Relaxed structures from a DFT study of F on O's site in amorphous InGaZnO4 (cooled at 270 K/ps)

They can include metastable forms and reference structures, such as a clean host or a free molecule. Learned potentials proposed many of the starting structures, and made any amorphous part.

A periodic cell (1 F, 24 Ga, 24 In, 95 O and 24 Zn atoms, charge +1), relaxed in r2SCAN:
168
Lattice="12.8664 0 0 0 12.8664 0 0 0 12.8664" pbc="T T T"
In 7.299 0.418 0.007
Zn 2.33 5.603 0.116
O 0.439 6.117 0.112
O 3.831 6.855 0.073
O 6.626 6.834 0.453
Zn 9.563 10.732 0.574
O 9.701 6.666 0.656
Ga 3.409 8.757 0.818
O 11.596 4.185 0.882
Zn 8.999 2.996 1.031
O 4.15 10.591 1.034
Zn 10.707 0.567 1.091
O 5.151 1.155 1.131
Zn 8.06 8.05 1.134
O 1.595 8.585 1.052
O 8.031 11.733 1.147
Zn 3.888 12.524 1.148
In 3.556 2.628 1.39
Ga 0.239 3.182 1.368
O 5.212 4.046 1.373
O 2.025 4.128 1.412
In 0.082 10.111 1.405
O 12.532 1.354 1.458
O 2.37 0.865 1.693
O 7.842 1.603 1.714
Ga 10.626 5.532 1.796
Zn 5.197 6.22 1.895
O 10.911 9.976 2.05
Zn 6.192 2.332 2.278
O 4.318 8.214 2.328
O 9.234 4.416 2.381
Zn 7.958 12.684 2.816
O 10.172 0.161 2.903
O 8.251 8.501 2.996
In 4.875 10.211 3.044
O 0.398 11.513 3.03
O 11.216 6.707 3.105
In 0.836 0.809 3.187
Ga 2.172 4.554 3.269
O 3.782 5.696 3.254
Zn 11.299 11.538 3.31
O 0.542 3.346 3.361
O 6.633 6.241 3.365
O 5.944 11.917 3.396
Ga 7.854 4.836 3.5
O 1.299 6.173 3.621
In 10.246 8.629 3.551
O 3.449 3.108 3.68
O 6.617 3.426 3.763
In 2.9 7.58 3.839
Zn 4.952 4.462 4.176
Ga 6.996 7.884 4.222
O 3.06 9.922 4.222
Ga 12.551 6.629 4.411
O 8.054 0.586 4.62
O 5.659 9.054 4.622
Zn 1.627 11.112 4.581
O 10.669 10.453 4.74
O 2.182 0.338 4.786
In 10.116 1.194 4.755
O 12.279 1.18 4.753
O 0.161 8.356 4.933
Zn 3.527 1.758 5.135
Ga 12.489 3.278 5.051
Zn 7.157 2.258 5.2
O 10.59 3.183 5.163
O 8.342 4.994 5.23
In 6.258 12.179 5.417
O 12.409 5.183 5.628
O 10.528 7.991 5.565
O 5.493 1.278 5.668
O 3.082 7.605 5.884
O 5.519 4.91 5.995
O 7.591 7.561 5.965
Ga 11.728 9.527 6.05
O 7.679 10.853 6.087
O 0.347 11.325 6.102
Zn 9.477 11.344 6.061
In 4.127 9.417 6.164
O 0.986 2.737 6.278
In 0.729 0.61 6.372
Ga 9.445 4.048 6.442
Ga 7.063 5.838 6.519
Zn 1.346 7.889 6.577
O 9.901 0.342 6.74
O 4.698 11.45 6.702
O 8.197 2.69 6.803
O 3.612 2.631 6.937
Ga 9.505 7.316 6.894
Ga 4.497 4.304 7.371
O 10.73 10.618 7.387
Ga 12.281 5.326 7.495
O 8.704 5.665 7.484
O 0.014 9.082 7.481
In 7.342 9.441 7.49
In 5.42 1.554 7.748
O 5.438 8.843 7.719
O 2.653 9.911 7.69
O 10.733 4.051 7.838
Ga 0.97 10.724 7.786
Ga 8.728 1.277 7.889
Ga 1.908 3.242 7.856
O 0.736 6.643 8.011
O 11.019 6.687 8.003
O 1.932 12.494 7.994
O 2.916 4.827 8.051
Zn 11.164 12.43 8.092
O 12.371 1.14 8.196
O 8.969 8.448 8.214
O 7.161 0.408 8.268
O 6.103 6.105 8.292
Ga 3.703 11.691 8.283
O 5.575 3.443 8.648
O 0.292 4.041 8.591
Ga 11.657 2.797 8.872
Ga 5.267 7.613 9.011
O 4.547 0.337 9.111
Zn 9.778 10.156 9.098
In 12.276 7.962 9.187
O 9.684 1.74 9.392
In 9.677 5.722 9.428
Zn 1.09 0.601 9.458
O 2.168 2.246 9.502
Ga 6.556 4.761 9.484
In 2.066 6.047 9.471
O 3.54 7.452 9.494
O 7.754 10.359 9.489
O 0.779 10.494 9.653
Zn 6.771 11.987 9.684
O 8.247 4.256 9.814
In 2.542 9.28 9.824
O 4.011 10.726 9.847
O 10.669 11.873 9.873
O 11.009 9.179 10.279
O 1.107 7.81 10.61
O 11.49 3.036 10.703
O 11.372 6.217 10.705
O 5.941 8.117 10.677
O 8.672 6.997 10.835
Zn 7.756 8.859 10.8
Zn 8.579 2.72 10.93
O 0.017 0.267 10.976
In 10.823 0.789 11.016
O 5.616 5.242 11.034
In 4.681 1.008 11.072
Ga 2.217 3.071 11.13
O 1.816 4.859 11.127
In 12.2 10.912 11.175
O 6.634 1.932 11.395
O 6.04 12.173 11.493
In 12.389 4.645 11.694
Zn 4.337 11.098 11.722
Ga 5.393 6.888 11.91
In 10.396 7.881 11.882
F 3.414 9.218 11.858
O 3.868 2.796 11.958
O 3.213 12.77 12.071
O 0.97 2.608 12.429
In 5.934 3.664 12.364
Zn 8.224 5.863 12.37
Ga 0.66 7.818 12.437
O 9.455 1.531 12.451
O 8.757 9.171 12.542
O 8.025 4.008 12.555
O 12.092 8.93 12.631
O 0.809 11.229 12.746
O 10.875 11.973 12.66
In 1.153 0.411 12.754

A periodic cell (1 F, 24 Ga, 24 In, 95 O and 24 Zn atoms, charge +1), relaxed in HSE06:
168
Lattice="12.8664 0 0 0 12.8664 0 0 0 12.8664" pbc="T T T"
In 7.06 0.35 0.122
Zn 2.336 5.597 0.093
O 0.461 6.123 0.076
O 3.835 6.861 0.068
O 6.622 6.83 0.454
Zn 9.54 10.757 0.535
O 9.703 6.653 0.648
Ga 3.392 8.757 0.813
O 11.64 4.219 0.888
Zn 9.008 2.991 1.019
O 1.579 8.607 1.012
Zn 10.72 0.604 1.07
Zn 8.079 8.034 1.141
O 4.121 10.571 1.064
Zn 3.832 12.491 1.149
O 5.144 1.093 1.151
O 8.003 11.73 1.162
In 3.551 2.601 1.38
Ga 0.258 3.191 1.377
O 5.207 3.973 1.371
O 2.048 4.121 1.405
In 0.064 10.112 1.381
O 12.568 1.366 1.472
O 2.365 0.867 1.688
O 7.825 1.589 1.682
Ga 10.632 5.534 1.797
Zn 5.219 6.26 1.911
O 10.923 9.959 2.062
Zn 6.205 2.36 2.267
O 4.291 8.205 2.327
O 9.247 4.412 2.378
Zn 8.063 12.717 2.811
O 10.208 0.182 2.91
O 8.269 8.479 3.009
O 0.402 11.505 3.018
O 11.227 6.71 3.102
In 4.844 10.192 3.066
In 0.837 0.785 3.183
Ga 2.201 4.551 3.254
O 3.817 5.683 3.255
Zn 11.299 11.522 3.305
O 0.562 3.37 3.362
O 6.666 6.228 3.369
O 5.895 11.886 3.42
Ga 7.886 4.824 3.519
O 1.342 6.18 3.615
In 10.256 8.627 3.559
O 3.468 3.101 3.665
O 6.656 3.413 3.78
In 2.95 7.552 3.864
Zn 4.981 4.441 4.173
Ga 7.012 7.872 4.233
O 3.055 9.905 4.249
Ga 12.585 6.628 4.379
O 8.093 0.567 4.626
O 5.641 9.005 4.611
Zn 1.611 11.096 4.581
O 10.644 10.463 4.744
O 2.183 0.346 4.775
In 10.147 1.192 4.78
O 12.298 1.187 4.75
O 0.123 8.347 4.947
Ga 12.513 3.281 5.044
Zn 3.539 1.759 5.122
Zn 7.179 2.225 5.215
O 10.616 3.171 5.177
O 8.384 4.99 5.243
In 6.231 12.159 5.411
O 12.427 5.193 5.606
O 10.479 8.015 5.578
O 5.507 1.256 5.683
O 3.084 7.603 5.891
O 5.551 4.901 5.988
O 7.591 7.542 5.974
Ga 11.664 9.521 6.065
O 7.643 10.862 6.122
O 0.341 11.357 6.108
Zn 9.441 11.369 6.059
In 4.13 9.402 6.176
O 1.003 2.729 6.278
In 0.745 0.612 6.36
Ga 9.471 4.029 6.457
Ga 7.088 5.819 6.515
Zn 1.338 7.945 6.565
O 4.673 11.432 6.702
O 9.877 0.369 6.772
O 8.212 2.688 6.822
O 3.647 2.661 6.919
Ga 9.482 7.315 6.911
Ga 4.549 4.332 7.387
O 10.688 10.639 7.382
Ga 12.293 5.381 7.459
O 8.712 5.651 7.502
O 12.829 9.109 7.478
In 7.338 9.453 7.522
In 5.409 1.556 7.749
O 5.447 8.829 7.723
O 2.605 9.87 7.661
Ga 1.969 3.263 7.818
O 10.774 4.049 7.837
Ga 0.949 10.727 7.779
Ga 8.695 1.284 7.937
O 2.962 4.846 8.046
O 0.736 6.69 7.999
O 11.014 6.693 8.012
O 1.92 12.487 7.985
Zn 11.143 12.454 8.091
O 12.378 1.165 8.18
O 8.95 8.449 8.222
O 7.12 0.401 8.27
O 6.076 6.074 8.288
Ga 3.681 11.706 8.266
O 0.367 4.118 8.523
O 5.604 3.432 8.649
Ga 11.83 2.867 8.82
Ga 5.251 7.591 9.002
O 4.478 0.375 9.094
Zn 9.788 10.17 9.106
In 12.267 7.982 9.182
Zn 1.093 0.608 9.449
In 9.689 5.706 9.44
In 2.054 6.046 9.44
O 9.508 1.66 9.527
O 2.14 2.274 9.479
Ga 6.57 4.758 9.494
O 3.524 7.452 9.484
O 7.769 10.359 9.509
O 0.765 10.497 9.646
Zn 6.817 11.997 9.712
In 2.518 9.27 9.792
O 3.957 10.729 9.809
O 8.252 4.271 9.86
O 10.703 11.897 9.876
O 11.007 9.179 10.282
O 11.573 3.047 10.621
O 1.091 7.817 10.587
O 11.36 6.203 10.715
O 5.944 8.082 10.661
O 8.687 6.987 10.839
Zn 7.755 8.836 10.803
O 0.025 0.291 10.975
In 10.841 0.84 10.999
In 4.645 0.999 11.047
Zn 8.525 2.683 10.977
O 5.613 5.229 11.039
Ga 2.205 3.078 11.117
O 1.824 4.864 11.096
In 12.192 10.942 11.169
O 6.596 1.882 11.461
O 5.978 12.148 11.477
In 12.384 4.649 11.701
Zn 4.271 11.098 11.681
F 3.417 9.223 11.845
O 3.853 2.775 11.945
Ga 5.393 6.878 11.911
In 10.391 7.879 11.878
O 3.189 12.772 12.066
O 0.976 2.621 12.429
In 5.91 3.65 12.353
Zn 8.225 5.843 12.367
Ga 0.65 7.826 12.412
O 9.674 1.665 12.528
O 8.757 9.162 12.545
O 7.976 3.995 12.566
O 12.078 8.92 12.623
O 0.778 11.254 12.748
O 10.869 11.969 12.653
In 1.133 0.428 12.754

A periodic cell (24 Ga, 24 In, 96 O and 24 Zn atoms), relaxed in r2SCAN:
168
Lattice="12.8664 0 0 0 12.8664 0 0 0 12.8664" pbc="T T T"
O 0.735 11.298 0.015
In 6.881 0.345 0.129
Zn 2.39 5.59 0.056
O 0.603 6.313 0.095
O 4.058 6.413 0.095
O 6.716 6.862 0.422
Zn 9.45 10.768 0.594
O 9.729 6.752 0.653
O 11.655 4.356 0.906
Ga 3.058 9.181 0.937
Zn 9.05 3.036 1.026
O 3.894 10.873 0.955
Zn 10.815 0.658 1.056
Zn 8.076 8.088 1.123
O 7.889 11.737 1.218
O 5.141 1.145 1.255
Ga 0.23 3.256 1.35
In 3.584 2.682 1.373
O 5.309 3.982 1.395
O 2.001 4.117 1.397
O 12.598 1.412 1.47
In 0.026 10.095 1.511
O 7.856 1.63 1.58
O 2.405 0.901 1.71
Ga 10.592 5.606 1.811
Zn 5.089 6.311 1.821
O 1.58 8.793 1.982
Zn 4.005 12.609 1.974
O 4.256 8.324 2.1
O 10.832 10.014 2.062
Zn 6.257 2.404 2.285
O 9.199 4.472 2.352
Zn 8.247 12.855 2.709
O 10.251 0.259 2.882
O 8.22 8.488 3.006
In 4.807 10.079 3.044
O 0.37 11.625 3.087
In 0.849 0.906 3.238
O 3.69 5.806 3.207
O 11.105 6.751 3.159
Ga 2.165 4.583 3.256
Zn 11.303 11.583 3.341
O 0.555 3.291 3.365
O 6.542 6.228 3.358
O 5.314 12.01 3.385
Ga 7.825 4.861 3.49
O 1.164 6.111 3.576
In 2.58 7.725 3.629
In 10.199 8.676 3.604
O 3.476 3.178 3.68
O 6.634 3.438 3.807
Zn 4.947 4.62 4.128
Ga 6.978 7.848 4.234
O 3.05 9.985 4.285
Ga 12.47 6.6 4.408
O 8.036 0.537 4.539
O 5.684 9.073 4.618
Zn 1.619 11.183 4.591
O 2.206 0.391 4.808
In 10.13 1.189 4.817
O 12.284 1.187 4.835
O 10.656 10.501 4.757
O 0.061 8.339 4.915
O 10.552 3.196 5.038
Ga 12.474 3.253 5.045
Zn 3.535 1.828 5.136
Zn 7.165 2.223 5.197
O 8.353 5.051 5.204
In 6.159 12.126 5.307
O 12.336 5.141 5.582
O 10.436 8.059 5.637
O 5.516 1.231 5.652
O 2.97 7.614 5.691
O 5.522 4.866 5.983
O 7.544 7.543 5.98
O 7.627 10.859 6.003
Ga 11.687 9.537 6.082
Zn 9.43 11.348 6.098
In 4.07 9.337 6.15
O 0.398 11.361 6.175
O 1.022 2.76 6.27
Ga 9.453 4.066 6.371
In 0.786 0.628 6.464
Ga 7.052 5.813 6.535
Zn 1.285 7.854 6.499
O 9.889 0.335 6.76
O 8.246 2.669 6.764
O 4.782 11.333 6.773
O 3.648 2.548 6.974
Ga 9.421 7.318 6.951
Ga 4.531 4.234 7.378
Ga 12.268 5.252 7.448
O 10.713 10.629 7.388
O 8.693 5.636 7.503
O 0.027 9.097 7.477
In 7.231 9.533 7.5
In 5.476 1.467 7.736
O 10.791 3.972 7.679
O 5.399 8.715 7.682
O 0.694 6.567 7.836
O 2.7 9.867 7.78
Ga 1.02 10.709 7.844
Ga 8.776 1.32 7.943
Ga 1.913 3.194 7.885
O 2.934 4.776 8.002
O 10.973 6.63 7.998
Zn 11.231 12.437 8.086
O 2.023 12.467 8.066
O 12.437 1.121 8.231
O 8.876 8.521 8.211
O 6.089 5.997 8.283
Ga 3.731 11.556 8.347
O 7.244 0.46 8.392
O 5.607 3.356 8.643
O 0.292 3.992 8.614
Ga 11.623 2.769 8.874
Ga 5.267 7.508 9.008
O 4.697 0.176 9.106
In 12.177 7.95 9.106
Zn 9.721 10.161 9.097
In 2.016 6.031 9.335
O 9.92 1.727 9.359
Ga 6.656 4.651 9.445
O 2.238 2.232 9.529
In 9.814 5.597 9.495
O 3.557 7.362 9.55
O 7.638 10.41 9.493
Zn 1.353 0.418 9.722
O 8.344 4.132 9.717
O 0.83 10.553 9.714
O 10.64 11.791 9.826
Zn 6.561 11.992 9.758
In 2.562 9.199 9.967
O 3.967 10.675 10.027
O 1.005 7.729 10.304
O 11.006 9.225 10.273
O 11.117 3.717 10.497
O 5.956 8.064 10.646
O 11.452 6.424 10.735
Zn 7.765 8.815 10.734
O 8.744 6.983 10.793
O 12.776 0.309 11.02
In 10.681 0.566 11.034
In 4.534 1.125 10.983
O 1.764 4.903 11.048
O 5.787 5.196 10.988
Ga 2.138 3.109 11.137
Zn 9.229 3.073 11.06
In 12.239 10.885 11.218
O 2.766 0.133 11.507
O 6.458 1.875 11.494
O 5.752 12.184 11.569
In 12.443 4.829 11.716
Ga 5.458 6.825 11.89
In 10.445 7.956 11.891
Zn 3.931 11.343 11.855
O 3.768 2.866 12.022
O 2.466 8.843 12.135
Ga 0.831 7.911 12.165
O 0.742 2.773 12.328
In 6.021 3.68 12.363
Zn 8.258 5.924 12.357
O 9.908 1.812 12.517
O 8.134 4.048 12.505
O 8.754 9.205 12.506
O 12.251 8.966 12.601
O 10.764 11.969 12.675
In 1.094 0.473 12.802

A periodic cell (1 F, 24 Ga, 24 In, 95 O and 24 Zn atoms, charge -1), relaxed in r2SCAN:
168
Lattice="12.8664 0 0 0 12.8664 0 0 0 12.8664" pbc="T T T"
O 0.784 11.257 0.014
In 7.23 0.45 0.077
Zn 2.361 5.597 0.105
O 4.128 6.197 0.067
O 0.556 6.277 0.061
O 6.701 6.983 0.384
Zn 9.573 10.764 0.552
O 9.746 6.696 0.657
Ga 2.997 8.967 0.814
O 11.661 4.291 0.891
O 3.938 10.711 1.02
Zn 10.673 0.598 1.13
Zn 8.922 3.028 1.053
Zn 8.107 8.135 1.097
O 8.037 11.741 1.145
O 5.13 1.102 1.174
Zn 3.766 12.597 1.185
In 3.55 2.661 1.425
Ga 0.236 3.209 1.378
O 1.982 4.127 1.442
O 12.474 1.406 1.473
O 5.26 3.919 1.481
In 0.069 10.091 1.545
O 2.311 0.957 1.735
O 7.854 1.594 1.769
Ga 10.614 5.559 1.812
Zn 5.084 6.397 1.832
O 4.205 8.278 2.131
O 10.87 10.003 2.072
O 1.613 8.886 2.182
Zn 6.186 2.312 2.307
O 9.235 4.425 2.391
Zn 7.948 12.65 2.844
O 10.135 0.183 2.937
O 8.248 8.485 2.99
In 4.847 10.185 2.955
O 0.349 11.649 3.1
In 0.784 0.912 3.237
O 3.699 5.785 3.225
O 11.128 6.716 3.163
Ga 2.161 4.585 3.291
O 6.577 6.22 3.33
O 0.518 3.298 3.393
Zn 11.281 11.579 3.351
O 6.002 11.846 3.373
Ga 7.828 4.831 3.49
In 2.662 7.717 3.641
In 10.22 8.662 3.596
O 3.441 3.165 3.707
O 1.193 6.114 3.654
O 6.628 3.413 3.799
Zn 4.957 4.572 4.072
Ga 6.978 7.862 4.202
O 3.205 10.214 4.332
Ga 12.477 6.594 4.433
O 5.635 9.026 4.536
Zn 1.646 11.224 4.558
O 8.025 0.569 4.659
O 2.169 0.428 4.809
In 10.077 1.197 4.798
O 12.239 1.196 4.834
O 10.68 10.483 4.779
O 0.039 8.322 4.973
Ga 12.463 3.261 5.082
Zn 3.519 1.825 5.153
Zn 7.119 2.246 5.237
O 10.557 3.185 5.18
O 8.351 5.017 5.213
In 6.237 12.134 5.396
O 12.327 5.153 5.642
O 10.414 8.063 5.628
O 5.47 1.229 5.688
O 2.975 7.718 5.697
O 5.51 4.84 5.937
O 7.55 7.533 5.952
In 4.127 9.427 6.114
Ga 11.695 9.51 6.101
O 7.675 10.825 6.089
Zn 9.468 11.331 6.109
O 0.404 11.36 6.163
O 1.001 2.757 6.287
In 0.753 0.624 6.42
Ga 9.436 4.075 6.448
Ga 7.035 5.804 6.471
Zn 1.301 7.868 6.523
O 9.9 0.324 6.768
O 8.212 2.697 6.803
Ga 9.396 7.348 6.939
O 4.85 11.392 6.874
O 3.619 2.599 6.985
Ga 4.55 4.284 7.387
O 10.73 10.611 7.431
Ga 12.26 5.311 7.501
O 8.661 5.66 7.505
O 0.05 9.105 7.502
O 5.412 8.715 7.637
In 7.25 9.545 7.592
In 5.385 1.474 7.775
O 2.73 9.91 7.785
Ga 1.03 10.729 7.829
Ga 8.755 1.308 7.911
Ga 1.916 3.242 7.876
O 10.722 4.065 7.864
O 0.731 6.608 7.931
O 2.948 4.82 8.039
O 10.984 6.705 7.983
O 2.021 12.488 8.047
Zn 11.18 12.44 8.131
O 12.42 1.126 8.222
O 6.02 5.947 8.2
O 7.199 0.468 8.346
O 8.873 8.485 8.267
Ga 3.746 11.611 8.399
O 0.285 4.022 8.587
O 5.601 3.364 8.651
Ga 11.631 2.778 8.914
Ga 5.295 7.494 8.949
O 4.644 0.238 9.214
In 12.257 7.947 9.16
Zn 9.789 10.181 9.151
O 9.828 1.74 9.339
In 9.736 5.656 9.438
In 2.062 6.046 9.428
Zn 1.13 0.568 9.501
O 2.196 2.233 9.518
Ga 6.612 4.687 9.455
O 7.756 10.444 9.522
O 3.614 7.39 9.62
O 0.836 10.538 9.704
O 8.309 4.166 9.776
Zn 6.742 12.054 9.752
In 2.573 9.23 9.889
O 10.695 11.871 9.914
O 4.001 10.664 10.037
O 11.051 9.191 10.306
O 1.106 7.783 10.445
O 6.175 7.98 10.472
O 11.509 3.089 10.744
O 11.461 6.226 10.65
Zn 7.905 8.796 10.726
O 8.84 6.973 10.839
O 0.02 0.268 11.005
In 10.823 0.803 11.05
O 5.773 5.311 10.964
Zn 8.519 2.773 11.062
Ga 2.197 3.068 11.144
O 1.766 4.843 11.075
In 4.665 1.032 11.161
In 12.249 10.908 11.237
O 6.574 2.009 11.501
O 6.025 12.196 11.571
In 12.458 4.718 11.71
Ga 5.395 7.051 11.878
In 10.566 7.864 11.93
Zn 4.405 11.034 11.889
O 3.841 2.848 11.997
O 3.151 12.82 12.077
F 4.453 8.844 12.189
O 9.413 1.578 12.441
O 0.953 2.62 12.442
In 5.831 3.843 12.391
Zn 8.207 5.939 12.362
Ga 1.037 7.969 12.375
O 8.883 9.186 12.489
O 7.973 4.084 12.603
O 12.305 8.926 12.638
O 10.871 12.039 12.677
In 1.112 0.439 12.802

A periodic cell (1 F, 24 Ga, 24 In, 95 O and 24 Zn atoms, charge -1), relaxed in HSE06:
168
Lattice="12.8664 0 0 0 12.8664 0 0 0 12.8664" pbc="T T T"
O 0.578 6.28 0.037
O 0.77 11.267 0.026
Zn 2.369 5.582 0.092
O 4.122 6.228 0.073
In 7.059 0.388 0.167
O 6.715 6.956 0.369
Zn 9.565 10.778 0.525
O 9.755 6.671 0.635
Ga 3.006 8.968 0.825
O 11.695 4.311 0.888
Zn 8.934 3.009 1.025
O 3.948 10.7 1.037
Zn 10.659 0.626 1.118
Zn 8.127 8.098 1.094
O 8.024 11.737 1.149
O 5.116 1.054 1.198
Zn 3.712 12.576 1.18
In 3.543 2.641 1.407
Ga 0.244 3.205 1.379
O 5.244 3.871 1.445
O 1.989 4.11 1.439
O 12.499 1.407 1.483
In 0.081 10.082 1.544
O 2.301 0.966 1.735
O 7.827 1.576 1.744
Ga 10.612 5.548 1.804
Zn 5.097 6.417 1.824
O 4.213 8.287 2.145
O 10.9 9.983 2.089
O 1.629 8.899 2.202
Zn 6.186 2.319 2.307
O 9.232 4.417 2.375
Zn 7.991 12.662 2.858
O 10.157 0.194 2.957
O 8.267 8.454 2.991
In 4.858 10.194 2.974
O 0.355 11.654 3.099
In 0.771 0.91 3.239
O 3.709 5.779 3.207
O 11.129 6.707 3.15
Ga 2.175 4.574 3.277
O 6.597 6.201 3.328
Zn 11.284 11.565 3.348
O 0.525 3.3 3.402
O 6.04 11.826 3.406
Ga 7.845 4.811 3.499
In 2.681 7.69 3.615
In 10.228 8.657 3.594
O 3.455 3.168 3.692
O 1.213 6.104 3.654
O 6.637 3.403 3.805
Zn 4.972 4.575 4.064
Ga 6.986 7.848 4.198
Ga 12.488 6.589 4.401
O 3.254 10.302 4.354
O 5.643 9.008 4.527
Zn 1.656 11.251 4.558
O 8.055 0.574 4.684
O 2.158 0.464 4.805
In 10.092 1.189 4.833
O 12.243 1.202 4.848
O 10.653 10.488 4.785
O 12.864 8.313 4.967
Zn 3.537 1.829 5.133
Ga 12.468 3.261 5.084
O 10.568 3.17 5.208
O 8.365 4.965 5.225
Zn 7.132 2.244 5.262
In 6.232 12.14 5.418
O 12.329 5.162 5.625
O 10.384 8.068 5.626
O 5.473 1.228 5.697
O 2.966 7.775 5.654
O 5.526 4.85 5.926
O 7.56 7.496 5.938
In 4.14 9.447 6.105
Ga 11.642 9.499 6.102
O 7.652 10.841 6.134
Zn 9.445 11.353 6.117
O 0.401 11.401 6.166
O 0.982 2.756 6.319
In 0.759 0.636 6.42
Ga 9.453 4.045 6.482
Ga 7.062 5.777 6.458
Zn 1.292 7.917 6.488
O 9.867 0.356 6.833
O 8.213 2.69 6.852
Ga 9.378 7.346 6.935
O 4.827 11.405 6.88
O 3.636 2.636 6.962
Ga 4.593 4.316 7.392
O 10.704 10.621 7.427
Ga 12.27 5.38 7.467
O 8.691 5.644 7.499
O 0.017 9.131 7.48
O 5.424 8.726 7.63
In 7.252 9.56 7.628
In 5.346 1.477 7.775
Ga 1.978 3.273 7.841
O 2.705 9.919 7.759
Ga 1.009 10.739 7.817
O 10.769 4.048 7.884
O 0.744 6.665 7.91
Ga 8.681 1.292 7.983
O 2.992 4.849 8.033
O 10.989 6.718 7.993
O 1.985 12.495 8.048
Zn 11.16 12.453 8.133
O 12.392 1.17 8.235
O 6.017 5.939 8.189
O 7.111 0.404 8.293
O 8.862 8.481 8.257
Ga 3.719 11.625 8.391
O 0.373 4.137 8.541
O 5.63 3.362 8.633
Ga 11.861 2.879 8.875
Ga 5.282 7.49 8.928
O 4.527 0.298 9.201
In 12.267 7.975 9.151
Zn 9.809 10.186 9.162
In 9.748 5.658 9.443
In 2.049 6.048 9.405
Zn 1.127 0.578 9.507
O 2.144 2.272 9.494
Ga 6.612 4.699 9.461
O 7.783 10.429 9.548
O 9.467 1.617 9.597
O 3.592 7.403 9.566
O 0.813 10.521 9.69
O 8.303 4.226 9.819
In 2.554 9.228 9.844
Zn 6.799 12.054 9.777
O 10.745 11.88 9.914
O 3.957 10.671 10.018
O 11.057 9.181 10.309
O 1.105 7.785 10.431
O 6.172 7.937 10.455
O 11.576 3.075 10.662
O 11.459 6.206 10.657
Zn 7.9 8.766 10.741
O 8.86 6.973 10.841
O 0.029 0.28 11.015
In 10.834 0.829 11.044
Zn 8.484 2.691 11.026
O 5.733 5.276 10.965
In 4.633 1.001 11.148
Ga 2.19 3.073 11.134
O 1.768 4.846 11.053
In 12.252 10.924 11.245
O 6.549 1.942 11.542
O 5.987 12.166 11.55
In 12.464 4.721 11.715
Ga 5.405 7.026 11.875
In 10.573 7.86 11.928
Zn 4.379 11.001 11.876
O 3.831 2.817 11.979
O 3.129 12.81 12.084
F 4.486 8.852 12.189
Zn 8.22 5.898 12.341
O 0.952 2.63 12.435
In 5.84 3.798 12.371
Ga 1.04 7.976 12.36
O 8.894 9.171 12.499
O 9.631 1.678 12.553
O 7.951 4.043 12.573
O 12.307 8.919 12.636
O 10.875 12.023 12.665
In 1.092 0.444 12.812
